Relaxed structures from a DFT study of the gas-phase ligand exchange TiI4 + BH3 → TiHI3 + BH2I

They can include metastable forms and fragments. Learned potentials proposed many of the starting structures.

An intermediate (1 B, 3 H, 4 I and 1 Ti atoms, singlet), relaxed in ωB97X-D3(BJ):
9
pbc="F F F"
Ti 0.321 -0.729 0.367
I 1.352 -0.55 2.644
I -1.87 -1.891 0.815
I 1.542 -2.355 -1.098
I 1.701 1.485 -0.629
B -0.511 1.122 -0.566
H -1.196 1.981 -1.014
H -0.624 0.033 -1.164
H -0.717 0.903 0.645
